Relaxed surfaces of SrPbHg6Ti8O24 (R-3)

Miller indices refer to the conventional cell with roughly a = 11.0 Å, c = 13.4 Å. A slab's termination, or an adsorbate's site, needn't be the most stable one. Unless it was free, the lattice is the bulk crystal's, which may come from another functional.

A (11-20) slab (12 Hg, 48 O, 2 Pb, 2 Sr and 16 Ti atoms), relaxed in r2SCAN with the first 32 atoms held:
80
Lattice="7.7542 0 0 -0.006 10.9639 0 0 0 26.4496" pbc="T T F"
Ti 1.935 0.061 11.826
O 7.61 0.59 11.773
Hg -0.001 2.741 11.835
Hg 3.876 2.741 11.835
Ti 5.816 5.421 11.843
O 3.985 5.72 11.797
Hg -0.004 8.223 11.835
Hg 3.873 8.223 11.835
Ti 5.773 10.932 11.797
O 0.142 4.892 11.897
Ti 1.973 5.514 11.872
O 3.76 10.726 11.873
O 6.273 7.014 12.84
O 5.351 1.675 12.978
O 1.696 6.902 13.112
O 2.133 1.549 13.184
O 5.952 9.81 13.265
O 5.712 4.302 13.352
O 2.31 4.335 13.634
O 1.556 9.883 13.572
O 3.818 8.284 13.982
O 0.03 2.838 14.336
Ti 5.861 8.247 14.548
Hg 0 0 14.577
Pb 3.877 0 14.577
Ti 1.888 2.717 14.606
Ti 5.816 2.744 14.577
Sr -0.003 5.482 14.577
Hg 3.874 5.482 14.577
Ti 1.932 8.22 14.577
O 7.718 8.126 14.817
O 3.93 2.68 15.171
O 2.291 7.141 7.7
O 5.656 9.495 7.959
O 2.107 9.942 8.197
O 1.419 4.221 8.349
O 7.1 2.29 8.429
O 3.817 2.703 8.451
Pb 3.551 5.74 8.83
Hg 3.869 10.773 8.829
O 0.021 8.255 8.934
Sr 7.7 10.885 8.915
Hg 7.646 5.358 9.042
Ti 1.887 8.261 8.966
Ti 5.583 2.568 9.214
Ti 2.177 2.824 9.219
Ti 5.894 8.335 9.23
O 3.933 8.088 9.711
O 6.125 6.378 9.944
O 5.35 0.931 10.03
O 1.869 1.218 10.174
O 1.843 6.512 10.354
O 5.752 3.786 10.554
O 6.116 9.522 10.636
O 2.437 3.803 10.759
O 1.478 9.462 10.921
O 5.485 6.615 15.449
O 6.187 1.046 15.62
O 1.752 1.097 15.826
O 2.138 6.581 15.772
O 6.039 4.068 16.043
O 5.544 9.387 15.985
O 1.471 3.933 16.242
O 2.285 9.157 16.298
Ti 1.932 5.362 17.09
Ti 5.91 0.05 17.171
Ti 1.979 0.183 17.328
Hg 3.834 8.13 17.284
O 3.831 0.07 17.38
Ti 5.817 5.378 17.447
O 0.128 6.108 17.46
Hg 7.684 8.186 17.493
Hg 4.259 2.747 17.605
O 3.693 4.893 17.63
O 7.684 10.279 17.551
O 5.31 7.052 18.148
O 5.821 1.391 18.322
O 1.58 1.486 18.518
Hg 0.044 2.82 18.56
O 6.378 4.271 18.742

A (11-20) slab (12 Hg, 48 O, 2 Pb, 2 Sr and 16 Ti atoms), relaxed in r2SCAN with the first 32 atoms held:
80
Lattice="7.7542 0 0 -0.006 10.9639 0 0 0 26.743" pbc="T T F"
Ti 1.935 0.061 12.032
O 7.61 0.59 11.979
Hg -0.001 2.741 12.041
Hg 3.876 2.741 12.041
Ti 5.816 5.421 12.05
O 3.985 5.72 12.003
Hg -0.004 8.223 12.041
Hg 3.873 8.223 12.041
Ti 5.773 10.932 12.004
O 0.142 4.892 12.103
Ti 1.973 5.514 12.079
O 3.76 10.726 12.079
O 6.273 7.014 13.046
O 5.351 1.675 13.184
O 1.696 6.902 13.319
O 2.133 1.549 13.391
O 5.952 9.81 13.472
O 5.712 4.302 13.559
O 2.31 4.335 13.84
O 1.556 9.883 13.778
O 3.818 8.284 14.189
O 0.03 2.838 14.543
Hg 0 0 14.783
Pb 3.877 0 14.783
Ti 1.888 2.717 14.812
Ti 5.816 2.744 14.783
Sr -0.003 5.482 14.783
Hg 3.874 5.482 14.783
Ti 1.932 8.22 14.783
Ti 5.861 8.247 14.754
O 7.718 8.126 15.024
O 3.93 2.68 15.378
O 5.382 7.716 7.817
O 2.181 7.076 7.9
Pb 3.983 5.971 8.183
O 1.402 4.116 8.448
O 2.26 9.85 8.498
O 7.052 2.211 8.572
O 3.875 2.77 8.594
O 0.019 8.392 9.081
Hg 0 5.311 9.247
Ti 1.895 8.141 9.265
Hg 3.839 10.786 9.269
Sr 0.073 10.9 9.274
Ti 5.589 2.602 9.388
Ti 2.263 2.895 9.417
Ti 5.939 8.036 9.43
O 3.932 8.031 9.957
O 5.287 0.979 10.243
O 6.249 6.352 10.219
O 1.907 1.251 10.369
O 1.688 6.618 10.646
O 5.792 3.809 10.744
O 6.045 9.596 10.701
O 2.454 3.843 10.961
O 1.453 9.49 11.128
O 6.163 1.065 15.789
O 5.489 6.616 15.838
O 1.677 1.22 16.044
O 2.114 6.597 15.958
O 5.569 9.462 16.062
O 6.07 4.041 16.266
O 1.573 4 16.503
O 2.226 9.142 16.457
Ti 1.956 5.468 17.319
Ti 5.713 5.282 17.482
O 3.665 0.218 17.604
Ti 1.842 0.377 17.597
Hg 4.31 2.504 17.625
O 0.075 6.138 17.687
Hg 0.029 8.205 17.707
Hg 3.82 8.681 17.684
Ti 5.965 10.747 17.654
O 3.811 5.284 17.809
O 0.108 10.312 17.788
O 5.894 1.295 18.583
O 5.513 9.24 18.688
O 1.538 1.696 18.784
Hg 7.699 2.93 18.816
O 6.204 4.296 18.906

A (10-11) slab (12 Hg, 48 O, 2 Pb, 2 Sr and 16 Ti atoms), relaxed in r2SCAN with the first 31 atoms held:
80
Lattice="7.7542 0 0 -0.003 7.7542 0 0 0 29.5442" pbc="T T F"
O 1.472 5.439 11.832
O 5.439 0.141 13.166
O 3.818 2.398 13.25
O 2.033 7.719 13.388
O 3.76 5.617 13.485
Ti 1.932 1.932 13.624
Ti 5.861 1.972 13.623
Ti 5.773 5.816 13.577
O 7.718 1.696 13.728
Ti 1.929 5.861 13.664
O 5.952 3.984 13.822
O 7.604 6.273 14
O 1.556 3.819 14.09
O 2.397 1.557 15.511
O 5.615 1.793 15.454
Pb 3.871 3.873 15.565
Hg 7.748 3.873 15.565
O 5.345 6.188 15.619
Hg 3.87 7.75 15.565
Hg 7.747 7.75 15.565
O 2.127 5.953 15.676
O 6.186 3.926 17.04
O 0.139 1.473 17.13
O 1.79 3.761 17.308
O 0.024 6.049 17.402
Ti 5.813 1.884 17.466
Ti 1.882 5.773 17.507
Ti 5.811 5.813 17.506
Ti 1.97 1.93 17.553
O 3.982 2.129 17.645
O 5.709 0.026 17.742
Hg 0.06 0.042 7.61
O 6.415 1.651 7.589
Hg 3.892 0.002 7.775
Hg 0.1 3.236 7.829
O 1.597 6.368 7.833
O 2.436 1.435 7.882
O 5.301 6.295 7.926
Pb 3.893 3.757 7.977
O 1.717 3.864 9.047
O 6.013 3.942 9.227
Ti 1.74 5.795 9.55
O 0.205 1.567 9.702
Ti 5.789 5.762 9.666
O 7.659 6.028 9.748
Ti 2.025 1.706 9.804
Ti 5.929 1.873 9.797
O 4.039 2.262 9.755
O 3.725 5.29 9.925
O 5.67 0.113 10.051
O 2.28 7.617 10.248
O 6.261 2.366 11.586
O 1.822 2.137 11.668
Hg 0.009 3.895 11.714
Hg 3.789 3.903 11.654
O 5.894 5.699 11.705
Hg 3.873 7.686 11.71
Sr 7.728 7.704 11.732
O 3.935 5.33 17.928
O 2.321 7.643 17.997
O 6.28 2.272 19.305
O 1.528 2.092 19.414
O 6.098 5.622 19.451
Sr 7.747 7.717 19.527
Hg 3.852 3.917 19.591
Hg 0.017 3.962 19.554
O 1.575 5.563 19.566
Hg 3.817 7.742 19.609
O 3.764 2.21 20.939
O 5.506 0.075 20.97
Ti 5.907 2.047 21.139
Ti 1.838 2.085 21.251
Ti 5.858 5.761 21.288
O 1.93 7.745 21.345
Ti 1.928 5.861 21.375
O 3.737 5.704 21.457
O 7.617 1.73 21.563
O 5.829 3.877 21.552
O 1.671 3.812 21.705
O 7.554 6.047 21.717

A (10-10) slab (24 Hg, 96 O, 4 Pb, 4 Sr and 32 Ti atoms), relaxed in r2SCAN with the first 52 atoms held:
160
Lattice="10.9681 0 0 0 13.4254 0 0 0 28.1119" pbc="T T F"
O 0.594 8.969 11.728
O 9.963 13.407 11.965
O 7.221 0.398 12.157
O 9.744 6.615 12.247
O 4.173 6.454 12.43
O 6.877 6.971 12.383
O 4.541 13.027 12.615
O 1.465 6.615 12.663
O 2.68 4.077 12.773
O 1.599 13.407 12.994
Ti 0 1.123 13.231
Ti 5.513 1.167 13.205
Sr 0 4.475 13.231
Hg 5.484 4.475 13.231
Ti 0 7.827 13.231
O 2.704 10.929 13.184
Pb 0 11.188 13.231
Hg 5.484 11.188 13.231
Ti 5.455 7.784 13.258
O 8.264 11.446 13.278
O 9.369 8.969 13.468
O 8.288 4.873 13.69
O 9.503 2.335 13.799
O 6.427 9.349 13.847
O 6.795 2.496 14.032
O 4.091 1.979 14.079
O 1.224 2.335 14.216
O 3.747 8.552 14.306
O 1.005 8.969 14.498
O 10.374 13.407 14.735
Hg 2.742 0 14.815
Hg 8.226 0 14.815
Ti 2.733 3.308 14.776
Ti 8.264 3.308 14.826
O 10.728 6.615 14.784
Hg 2.742 6.713 14.815
Hg 8.226 6.713 14.815
O 5.724 6.81 14.845
Ti 8.189 10.117 14.803
O 6.078 0.019 14.894
Ti 2.751 10.117 14.853
O 4.479 4.457 15.131
O 1.737 4.873 15.323
O 4.26 11.09 15.413
O 1.393 11.446 15.55
O 9.657 10.929 15.597
O 10.025 4.077 15.782
O 6.949 11.09 15.83
O 8.164 8.552 15.939
O 7.083 4.457 16.161
O 8.188 1.979 16.351
Ti 0.029 5.642 16.371
O 7.969 7.41 7.427
O 2.716 6.572 7.535
O 3.572 13.102 7.981
Hg 2.245 4.703 8.186
Hg 2.619 11.318 8.229
O 0.977 0.263 8.385
O 10.171 10.896 8.429
Hg 8.135 10.954 8.361
Hg 8.118 4.471 8.452
O 10.142 4.523 8.64
O 6.109 11.074 8.553
Ti 8.268 1.138 8.678
O 6.09 4.44 8.677
Ti 2.839 7.997 8.655
O 1.682 9.534 8.709
Ti 2.576 1.013 8.777
O 1.513 2.896 8.9
O 4.436 8.845 8.85
O 4.146 2.185 8.956
Ti 8.367 7.817 8.973
O 6.82 1.936 9.176
O 9.642 2.047 9.23
O 10.157 8.42 9.394
O 8.191 13.093 9.638
Ti 5.226 3.292 9.902
Ti 10.918 3.438 9.939
O 7.105 8.903 9.889
Ti 5.423 10.034 9.948
Ti 10.932 10.16 9.9
Sr 5.442 13.343 9.995
Hg 10.925 0.027 10.127
O 8.128 6.321 10.056
Pb 5.542 6.405 10.085
Hg 0.061 6.679 10.078
O 2.653 7.068 10.175
O 3.905 4.556 10.368
O 2.829 0.385 10.547
O 4.031 11.286 10.527
O 0.958 4.904 10.71
O 1.33 11.422 10.786
O 9.588 10.898 10.965
O 6.719 11.293 11.098
O 9.227 4.017 11.229
O 6.508 4.527 11.385
O 5.22 2.093 11.547
O 0.3 2.31 11.585
O 4.912 8.953 11.632
Ti 8.198 12.207 11.606
Hg 2.713 2.235 11.686
Hg 8.18 2.23 11.672
Ti 2.728 5.605 11.656
Hg 2.757 8.925 11.728
Ti 2.78 12.151 11.652
Ti 8.218 5.551 11.789
Hg 8.14 8.98 11.76
Hg 10.757 2.148 16.343
Pb 5.627 2.279 16.291
Hg 10.872 8.833 16.316
Sr 5.457 8.911 16.342
Ti 5.618 5.644 16.42
Ti 10.881 12.19 16.35
Ti 5.579 12.372 16.43
O 2.793 2.567 16.516
O 3.901 0.057 16.657
O 2.859 9.283 16.843
O 0.907 0.4 17.007
O 4.012 6.736 17.035
O 1.209 6.943 17.158
O 9.444 6.199 17.387
O 6.64 6.822 17.455
O 9.295 12.94 17.488
O 6.526 0.037 17.591
Ti 2.509 0.866 17.833
O 5.067 4.272 17.927
Hg 2.853 4.473 17.89
O 5.228 11.012 17.903
Hg 2.782 11.044 17.989
O 0.264 11.249 17.965
O 0.533 4.51 18.061
Hg 8.434 4.493 18.119
Ti 2.678 7.634 18.091
Hg 8.29 11.225 18.109
Ti 8.232 7.65 18.206
O 9.885 8.784 18.229
Ti 8.167 1.014 18.308
O 7.323 9.498 18.729
O 9.959 1.959 18.753
O 7.374 2.871 18.902
O 2.543 12.874 18.969
O 1.853 2.029 19.131
Ti 0.148 9.826 19.193
Ti 0.349 3.089 19.257
O 4.665 8.524 19.315
O 1.682 8.826 19.274
O 2.581 6.227 19.352
Ti 5.669 10.102 19.374
Ti 5.692 3.439 19.462
O 4.887 1.84 19.74
O 8.214 6.945 19.717
Sr 10.779 13.057 19.705
O 8.218 0.2 19.803
Pb 0.372 6.153 19.982
Hg 5.272 6.669 19.99
Hg 5.335 13.338 20.166
O 10.629 10.764 20.538
O 5.669 4.795 20.637
O 5.61 11.391 20.623
O 0.198 4.004 20.729

A (01-12) slab (12 Hg, 48 O, 2 Pb, 2 Sr and 16 Ti atoms), relaxed in r2SCAN with the first 32 atoms held:
80
Lattice="7.7542 0 0 0 10.9681 0 0 0 26.1236" pbc="T T F"
O 7.715 10.728 11.523
Ti 1.929 0 11.617
Ti 5.858 0.029 11.644
Hg 3.87 2.742 11.62
Hg 7.747 2.742 11.62
O 3.924 4.89 11.559
Ti 1.882 5.455 11.597
Ti 5.811 5.484 11.624
Hg 3.87 8.226 11.62
Hg 7.747 8.226 11.62
O 3.815 0.594 11.682
O 0.024 5.724 11.718
O 2.394 9.369 12.686
O 1.469 3.747 12.829
O 5.612 9.575 12.813
O 6.046 4.019 12.942
O 5.949 1.311 13.208
O 2.304 6.427 13.215
O 5.706 6.708 13.182
O 1.553 1.005 13.28
O 0.136 8.164 13.772
O 3.757 2.704 14.123
Ti 5.77 2.78 14.329
Ti 5.81 8.217 14.3
Pb 3.868 0 14.361
Hg 7.745 0 14.361
Ti 1.926 2.751 14.423
Hg 3.868 5.484 14.361
Sr 7.745 5.484 14.361
Ti 1.967 8.189 14.394
O 3.979 8.264 14.6
O 7.601 2.804 14.951
O 5.923 7.144 7.773
O 2.212 1.113 7.922
O 5.847 1.256 7.854
O 1.472 6.793 7.945
O 0.138 2.88 8.503
Hg 3.875 0.099 8.723
Hg 7.672 5.631 8.716
O 3.696 8.408 8.669
O 3.998 3.075 8.831
Sr 0.025 0.065 8.901
Ti 1.926 2.605 8.947
Ti 5.926 2.643 8.869
Pb 3.822 5.387 8.851
Ti 1.93 8.104 9.111
Ti 5.629 8.191 9.063
O 7.607 8.474 9.463
O 6.113 4.654 9.836
O 5.483 10.15 9.905
O 1.897 4.409 9.985
O 1.998 9.923 10.046
O 1.679 1.616 10.452
O 6.194 1.764 10.494
O 2.19 7.002 10.545
O 5.319 7.079 10.566
O 5.44 4.522 15.442
O 2.02 4.356 15.456
O 1.881 9.778 15.482
O 6.261 9.945 15.451
O 1.798 7.012 15.751
O 1.948 1.5 15.87
O 6.24 7.163 15.938
O 5.241 1.477 16.252
Ti 1.978 5.305 17.023
Ti 5.61 5.418 17.047
Ti 1.677 10.942 17.031
Ti 5.996 10.905 17.022
Hg 7.726 8.048 17.15
O 0.167 5.541 17.268
Hg 3.787 2.609 17.443
Hg 7.748 2.949 17.371
O 3.872 5.892 17.391
O 7.639 0.505 17.573
O 3.074 0.347 17.962
O 2.102 3.741 18.043
O 5.86 3.94 18.02
Hg 3.499 8.803 17.988
O 5.419 9.511 18.015
O 1.448 9.133 18.091
